Relaxed structures from a DFT study of the Σ17 (410)[001] symmetric tilt grain boundary in diamond-cubic C

They can include metastable forms and reference structures, such as a clean host or a free molecule. Learned potentials proposed many of the starting structures, and made any amorphous part.

One form of the boundary (C96), relaxed in r2SCAN:
96
Lattice="3.56 0 0 -1.78 7.3392 0 0 0 21.0917" pbc="T T T"
C 2.338 2.634 0.073
C 1.456 5.453 0.29
C 0.559 0.89 0.535
C -0.324 3.723 0.704
C 0.561 6.513 0.985
C 1.447 1.979 1.145
C 2.353 4.819 1.348
C 3.228 0.232 1.645
C 0.56 3.07 1.765
C -0.34 5.873 2.094
C 2.335 1.313 2.221
C 1.489 4.188 2.375
C -0.361 2.371 2.809
C -1.224 6.952 2.816
C 0.567 5.214 3.149
C 1.469 0.765 3.363
C 2.347 3.467 3.371
C 0.566 1.856 3.926
C -0.1 4.219 4.045
C 1.295 6.311 4.014
C 1.255 3.113 4.369
C 2.29 0.236 4.56
C -0.048 1.203 5.123
C -0.73 4.553 5.31
C 1.668 5.661 5.395
C 2.031 3.288 5.703
C 1.189 0.371 5.784
C 2.902 2.11 6.233
C 0.394 4.95 6.187
C -1.35 6.596 6.478
C 1.178 3.826 6.804
C 2.04 1.048 6.913
C -0.48 5.61 7.244
C 0.289 2.74 7.369
C 1.219 7.289 7.551
C 2.12 4.492 7.855
C 1.187 1.671 8.017
C 0.357 6.24 8.288
C -0.577 3.396 8.469
C 0.318 0.598 8.662
C 1.235 5.149 8.924
C 2.092 2.321 9.106
C -0.556 6.878 9.347
C 0.33 4.053 9.543
C 2.99 1.241 9.754
C 2.119 5.796 9.997
C 1.21 2.97 10.184
C 2.104 0.181 10.434
C -0.558 4.706 10.619
C 0.324 1.886 10.836
C 1.221 6.449 11.08
C 2.104 3.616 11.25
C 1.219 0.826 11.531
C 0.333 5.36 11.691
C -0.573 2.521 11.894
C -1.448 7.107 12.191
C 1.22 4.269 12.311
C 2.12 1.466 12.64
C -0.555 6.026 12.766
C 0.291 3.151 12.921
C 3.004 0.387 13.362
C 2.141 4.968 13.355
C 1.213 2.125 13.695
C -0.567 3.873 13.917
C 0.311 6.575 13.908
C 1.214 5.483 14.471
C 0.485 1.028 14.56
C 1.88 3.12 14.591
C 0.525 4.226 14.915
C -0.51 7.103 15.106
C 1.828 6.136 15.669
C 0.112 1.678 15.941
C 2.51 2.786 15.855
C -0.251 4.051 16.249
C 0.591 6.969 16.33
C 1.386 2.389 16.733
C -1.122 5.229 16.779
C 3.13 0.743 17.024
C 0.602 3.513 17.35
C -0.26 6.291 17.459
C 2.26 1.729 17.79
C 1.491 4.599 17.915
C 0.561 0.051 18.096
C -0.34 2.847 18.401
C 0.593 5.669 18.563
C 1.423 1.1 18.834
C 2.357 3.943 19.014
C 1.462 6.742 19.208
C 0.545 2.19 19.47
C -0.312 5.018 19.652
C 2.336 0.461 19.893
C 1.45 3.286 20.089
C -1.21 6.099 20.3
C -0.339 1.543 20.543
C 0.57 4.369 20.73
C -0.324 7.158 20.98

One form of the boundary (C96), relaxed in r2SCAN:
96
Lattice="3.56 0 0 -1.78 7.3392 0 0 0 20.9576" pbc="T T T"
C 2.823 2.397 0.158
C 1.917 5.18 0.385
C 1.035 0.659 0.622
C 0.15 3.468 0.802
C 1.027 6.269 1.038
C 1.932 1.742 1.249
C -0.751 4.54 1.46
C 0.136 0.004 1.702
C 1.042 2.82 1.883
C 0.134 5.631 2.101
C 2.819 1.086 2.339
C 1.927 3.89 2.543
C -0.748 6.695 2.795
C 0.166 2.166 2.96
C 0.996 4.999 3.155
C 1.915 0.454 3.439
C -0.694 3.198 3.614
C 1.901 6.036 3.873
C 1.039 1.595 4.082
C 0.148 4.294 4.206
C 1.045 7.166 4.491
C 1.965 2.666 4.781
C -1.029 5.015 4.916
C 0.146 0.989 5.118
C 1.312 3.965 5.207
C 0.41 6.667 5.767
C 2.709 2.043 6.016
C 0.961 0.318 6.125
C -0.271 5.372 6.159
C 0.679 4.196 6.611
C 1.6 6.892 6.764
C 1.722 1.232 6.994
C -0.117 2.982 7.194
C -1.116 5.803 7.303
C 2.558 0.232 7.775
C 1.595 4.707 7.813
C 0.787 1.954 7.986
C 2.508 3.623 8.392
C -0.163 6.463 8.355
C -0.114 0.881 8.755
C 0.725 5.364 8.932
C 1.644 2.583 9.093
C -1.028 7.12 9.404
C -0.155 4.285 9.532
C 2.538 1.52 9.796
C 1.628 6.026 10.017
C 0.747 3.225 10.188
C 1.646 0.425 10.455
C -1.043 4.943 10.636
C -0.137 2.159 10.864
C 0.745 6.68 11.101
C 1.63 3.871 11.281
C 0.753 1.071 11.516
C -0.152 5.597 11.728
C 2.531 2.8 11.939
C 1.644 7.336 12.181
C 0.738 4.52 12.362
C 1.646 1.708 12.579
C -1.039 6.253 12.818
C -0.147 3.45 13.022
C 2.528 0.644 13.273
C 1.614 5.173 13.439
C 0.784 2.34 13.634
C -0.135 6.885 13.917
C 2.474 4.142 14.092
C -0.121 1.303 14.352
C 0.741 5.744 14.561
C 1.632 3.045 14.685
C 0.735 0.173 14.97
C -0.185 4.673 15.26
C 2.809 2.325 15.395
C 1.634 6.35 15.596
C 0.468 3.374 15.686
C 1.37 0.672 16.245
C -0.929 5.296 16.495
C 2.051 1.967 16.638
C 0.819 7.021 16.604
C 1.101 3.144 17.089
C 0.18 0.448 17.243
C 0.058 6.107 17.472
C 1.897 4.357 17.672
C 2.896 1.536 17.782
C 0.185 2.632 18.292
C -0.778 7.107 18.253
C 0.993 5.385 18.465
C 1.943 0.876 18.833
C -0.728 3.716 18.87
C 1.894 6.458 19.233
C 1.055 1.975 19.411
C 0.136 4.757 19.572
C 2.808 0.219 19.883
C 1.935 3.054 20.011
C -0.758 5.819 20.275
C 0.152 1.313 20.496
C 1.033 4.114 20.666
C 0.134 6.914 20.934

One form of the boundary (C96), relaxed in r2SCAN:
96
Lattice="3.56 0 0 -1.78 7.3392 0 0 0 21.4337" pbc="T T T"
C 0.181 6.596 0.106
C 1.071 2.063 0.308
C 1.942 4.864 0.527
C 2.862 0.333 0.75
C 0.171 3.132 0.963
C -0.731 5.945 1.175
C 1.989 1.414 1.385
C 1.039 4.217 1.595
C -1.599 7.019 1.841
C 2.864 2.487 2.068
C 0.128 5.298 2.251
C 1.14 0.777 2.451
C 1.92 3.599 2.66
C 0.991 6.334 2.927
C 0.295 1.801 3.148
C -0.791 4.676 3.32
C 1.963 0.111 3.576
C 1.106 2.979 3.779
C 1.826 5.725 4.038
C 3.247 0.904 4.231
C -0.031 3.903 4.351
C -1.036 7.048 4.523
C 2.317 3.01 4.954
C 0.771 4.828 5.283
C 2.943 1.74 5.45
C 1.595 3.761 6.029
C -0.694 6.962 5.973
C 2.279 0.781 6.394
C -0.071 5.583 6.4
C 0.673 2.646 6.689
C 1.646 7.256 6.966
C -1.043 4.436 7.079
C 1.541 1.596 7.409
C 0.794 6.12 7.558
C -0.188 3.329 7.743
C 0.678 0.554 8.077
C 1.637 5.055 8.199
C 2.476 2.267 8.44
C -0.165 6.789 8.656
C 0.726 3.978 8.844
C -0.197 1.186 9.118
C -1.051 5.705 9.294
C 1.602 2.91 9.517
C 2.484 0.097 9.745
C -0.166 4.629 9.935
C 0.712 1.832 10.175
C 1.598 6.359 10.381
C 2.503 3.559 10.596
C 1.599 0.744 10.822
C 0.709 5.276 11.025
C -0.162 2.475 11.244
C -1.082 7.006 11.467
C 1.609 4.207 11.68
C 2.511 1.395 11.892
C -0.209 5.926 12.102
C 0.741 3.122 12.312
C 3.379 0.32 12.558
C -1.084 4.852 12.785
C 1.652 2.041 12.968
C 0.64 6.562 13.168
C -0.14 3.74 13.377
C 0.789 1.005 13.644
C 1.485 5.538 13.865
C 2.571 2.663 14.037
C -0.183 7.229 14.293
C 0.674 4.36 14.496
C -0.046 1.615 14.755
C -1.467 6.435 14.948
C 1.811 3.436 15.067
C 2.816 0.291 15.239
C -0.537 4.329 15.671
C 1.009 2.511 15.999
C -1.163 5.599 16.167
C 2.474 0.378 16.69
C 0.185 3.579 16.746
C 1.851 1.756 17.117
C -0.499 6.558 17.111
C 1.107 4.694 17.406
C 0.134 0.084 17.682
C 2.823 2.903 17.796
C 0.239 5.743 18.126
C 0.986 1.22 18.275
C 1.968 4.01 18.46
C 1.102 6.785 18.794
C 0.143 2.285 18.916
C -0.696 5.072 19.157
C 1.945 0.551 19.372
C 1.054 3.361 19.561
C 1.977 6.153 19.835
C 2.831 1.634 20.011
C 0.178 4.429 20.234
C -0.704 7.242 20.462
C 1.946 2.711 20.652
C 1.068 5.507 20.892
C 0.182 0.98 21.098
C -0.723 3.78 21.312

One form of the boundary (C194), relaxed in r2SCAN:
194
Lattice="7.1201 0 0 1.78 7.3392 0 0 0 21.4619" pbc="T T T"
C 2.722 5.834 0.027
C 6.274 5.816 0.053
C 1.849 1.3 0.224
C 5.436 1.305 0.233
C 4.495 4.082 0.507
C 8.05 4.107 0.462
C 1.839 6.908 0.688
C 5.4 6.898 0.691
C 2.726 2.372 0.881
C 6.315 2.378 0.953
C 3.591 5.191 1.109
C 7.141 5.162 1.141
C 1.005 0.668 1.294
C 4.563 0.672 1.266
C 1.838 3.508 1.514
C 5.385 3.429 1.648
C 4.45 6.211 1.781
C 7.996 6.229 1.777
C 3.641 1.686 1.908
C 7.292 1.713 2.003
C 2.676 4.627 2.18
C 6.252 4.524 2.283
C 5.391 0.007 2.37
C 3.605 7.336 2.394
C 4.354 2.819 2.682
C 1.08 2.916 2.657
C 3.022 0.759 2.946
C 5.312 5.616 2.941
C 1.739 5.686 2.925
C 6.548 0.843 3
C 3.443 3.882 3.202
C 7.194 3.859 3.303
C 2.433 7.007 3.386
C 5.999 6.961 3.369
C 2.303 2.991 3.814
C 2.949 1.629 4.105
C 5.951 1.631 4.111
C 4.45 2.132 4.108
C 4.455 4.828 4.108
C 8.006 4.904 4.108
C 6.598 2.991 4.401
C 2.912 6.992 4.817
C 1.706 3.862 4.91
C 6.455 6.976 4.86
C 5.457 3.879 5.015
C 2.351 0.839 5.214
C 5.879 0.763 5.27
C 3.6 5.637 5.265
C 7.149 5.664 5.302
C 4.545 2.819 5.533
C 7.821 2.917 5.558
C 3.501 0.006 5.847
C 8.863 7.336 5.819
C 2.651 4.532 5.927
C 6.222 4.618 6.041
C 1.608 1.713 6.209
C 5.258 1.686 6.309
C 4.446 6.224 6.44
C 8.029 6.215 6.432
C 3.516 3.433 6.564
C 7.061 3.503 6.704
C 0.777 0.669 6.919
C 4.335 0.67 6.952
C 1.761 5.16 7.074
C 5.307 5.193 7.106
C 2.585 2.38 7.259
C 6.173 2.371 7.336
C 3.497 6.906 7.519
C 7.063 6.9 7.533
C 4.405 4.085 7.708
C 7.971 4.104 7.754
C 3.464 1.306 7.983
C 7.051 1.299 7.99
C 2.625 5.82 8.16
C 6.179 5.831 8.191
C 1.729 3.024 8.384
C 5.277 3.019 8.394
C 2.593 0.218 8.616
C 6.162 0.212 8.612
C 3.509 4.738 8.801
C 7.073 4.751 8.831
C 0.837 1.942 9.046
C 4.38 1.955 9.055
C 1.718 6.473 9.246
C 5.271 6.482 9.26
C 2.623 3.67 9.472
C 6.174 3.669 9.474
C 1.716 0.864 9.7
C 5.273 0.86 9.686
C 4.38 5.386 9.891
C 7.957 5.395 9.901
C 3.509 2.604 10.144
C 7.073 2.585 10.117
C 2.596 7.121 10.331
C 6.159 7.127 10.334
C 1.728 4.313 10.562
C 5.277 4.322 10.552
C 2.626 1.523 10.783
C 6.178 1.505 10.758
C 3.464 6.034 10.964
C 7.051 6.039 10.954
C 0.85 3.232 11.193
C 4.405 3.257 11.238
C 3.5 0.441 11.422
C 7.061 0.431 11.419
C 6.174 4.967 11.612
C 2.585 4.961 11.684
C 5.309 2.149 11.84
C 1.759 2.177 11.872
C 4.337 6.668 11.997
C 7.895 6.671 12.025
C 7.062 3.832 12.245
C 3.515 3.911 12.379
C 0.904 1.11 12.508
C 4.45 1.129 12.512
C 5.259 5.654 12.639
C 1.608 5.626 12.734
C 6.224 2.713 12.911
C 2.648 2.816 13.014
C 5.295 0.003 13.125
C 3.509 7.332 13.101
C 7.82 4.423 13.388
C 4.546 4.52 13.412
C 3.588 1.723 13.672
C 7.161 1.653 13.656
C 2.352 6.496 13.731
C 5.878 6.58 13.677
C 5.457 3.458 13.933
C 1.706 3.48 14.034
C 6.467 0.332 14.117
C 2.901 0.378 14.1
C 6.597 4.348 14.545
C 0.894 2.435 14.839
C 4.445 2.511 14.839
C 4.45 5.207 14.838
C 2.949 5.708 14.842
C 5.951 5.71 14.835
C 2.302 4.348 15.132
C 5.988 0.347 15.548
C 2.445 0.363 15.591
C 7.194 3.477 15.641
C 3.443 3.461 15.746
C 6.549 6.5 15.945
C 1.751 1.675 16.033
C 5.3 1.702 15.995
C 3.021 6.576 16.001
C 1.079 4.423 16.289
C 4.355 4.521 16.264
C 0.037 0.003 16.55
C 5.4 7.333 16.578
C 6.249 2.807 16.658
C 2.679 2.721 16.772
C 7.292 5.626 16.94
C 3.642 5.653 17.04
C 0.871 1.124 17.163
C 4.454 1.115 17.171
C 5.384 3.906 17.295
C 1.839 3.836 17.435
C 8.123 6.67 17.65
C 4.565 6.669 17.683
C 3.593 2.146 17.837
C 7.139 2.18 17.805
C 6.315 4.959 17.99
C 2.727 4.968 18.067
C 5.403 0.433 18.25
C 1.837 0.439 18.264
C 4.495 3.254 18.439
C 0.929 3.235 18.485
C 1.849 6.04 18.721
C 5.436 6.033 18.714
C 2.721 1.508 18.922
C 6.275 1.52 18.891
C 3.623 4.32 19.125
C 7.171 4.315 19.115
C 2.738 7.127 19.343
C 6.307 7.121 19.347
C 5.391 2.601 19.532
C 1.827 2.588 19.562
C 4.52 5.384 19.786
C 8.063 5.397 19.777
C 3.629 0.858 19.991
C 7.182 0.867 19.977
C 2.726 3.67 20.205
C 6.277 3.669 20.203
C 3.627 6.479 20.417
C 7.184 6.475 20.431
C 0.943 1.944 20.632
C 4.521 1.953 20.622
C 1.827 4.754 20.848
C 5.391 4.735 20.875
C 2.741 0.212 21.065
C 6.304 0.218 21.062
C 3.623 3.018 21.283
C 7.172 3.026 21.293

The cleaved cell (C96), relaxed in r2SCAN:
96
Lattice="3.56 0 0 -1.78 7.3392 0 0 0 34.0917" pbc="T T F"
C -1.079 4.511 6.947
C 0.662 1.783 7.123
C 1.564 5.522 7.176
C 1.906 3.09 7.405
C 1.154 0.591 7.604
C 0.272 4.874 7.73
C 2.992 2.169 7.949
C -1.402 6.653 8.11
C 1.115 3.784 8.487
C 2.188 1.019 8.588
C -0.511 5.612 8.849
C 0.284 2.755 9.133
C 1.243 7.275 9.233
C 2.089 4.501 9.507
C 1.224 1.677 9.728
C 0.353 6.224 9.929
C -0.593 3.411 10.174
C 0.347 0.586 10.345
C 1.223 5.147 10.589
C 2.098 2.325 10.808
C -0.549 6.865 11.015
C 0.321 4.062 11.232
C 3.003 1.237 11.439
C 2.117 5.793 11.668
C 1.205 2.972 11.875
C 2.112 0.173 12.108
C -0.561 4.709 12.304
C 0.327 1.883 12.522
C 1.224 6.447 12.758
C 2.102 3.617 12.936
C 1.223 0.822 13.21
C 0.332 5.361 13.374
C -0.573 2.519 13.578
C -1.445 7.105 13.87
C 1.219 4.27 13.995
C 2.122 1.464 14.322
C -0.554 6.026 14.449
C 0.29 3.15 14.605
C 3.005 0.386 15.043
C 2.141 4.969 15.038
C 1.213 2.124 15.378
C -0.567 3.872 15.6
C 0.311 6.574 15.591
C 0.485 1.027 16.243
C 1.214 5.483 16.155
C 1.88 3.119 16.274
C 0.525 4.226 16.598
C -0.51 7.103 16.79
C 1.828 6.136 17.352
C 2.51 2.785 17.538
C 0.111 1.677 17.624
C -0.252 4.051 17.932
C 0.59 6.967 18.014
C 1.385 2.389 18.416
C -1.123 5.229 18.463
C 3.128 0.742 18.708
C 0.601 3.514 19.033
C -0.261 6.29 19.144
C 2.258 1.729 19.473
C 1.491 4.599 19.6
C 0.559 0.048 19.781
C -0.342 2.849 20.083
C 0.593 5.666 20.249
C 1.419 1.099 20.515
C 2.356 3.943 20.701
C 1.461 6.737 20.894
C 0.54 2.194 21.15
C -0.31 5.015 21.341
C 2.332 0.46 21.572
C 1.447 3.288 21.776
C -1.206 6.09 21.988
C -0.349 1.549 22.215
C 0.57 4.366 22.426
C -0.324 7.153 22.657
C 2.33 2.639 22.854
C 1.466 5.44 23.078
C 0.547 0.901 23.283
C -0.326 3.722 23.503
C 0.581 6.502 23.748
C 1.416 1.988 23.916
C 2.365 4.799 24.163
C 3.235 0.254 24.364
C 0.539 3.076 24.585
C -0.304 5.851 24.859
C 2.294 1.332 24.957
C 1.5 4.187 25.243
C -1.14 6.934 25.504
C -0.435 2.36 25.604
C 0.609 5.229 25.982
C 1.442 0.745 26.142
C 2.282 3.45 26.362
C 1.385 6.507 26.487
C 0.356 1.665 26.686
C 0.015 4.098 26.916
C 2.673 0.36 26.968
C 0.931 3.087 27.145
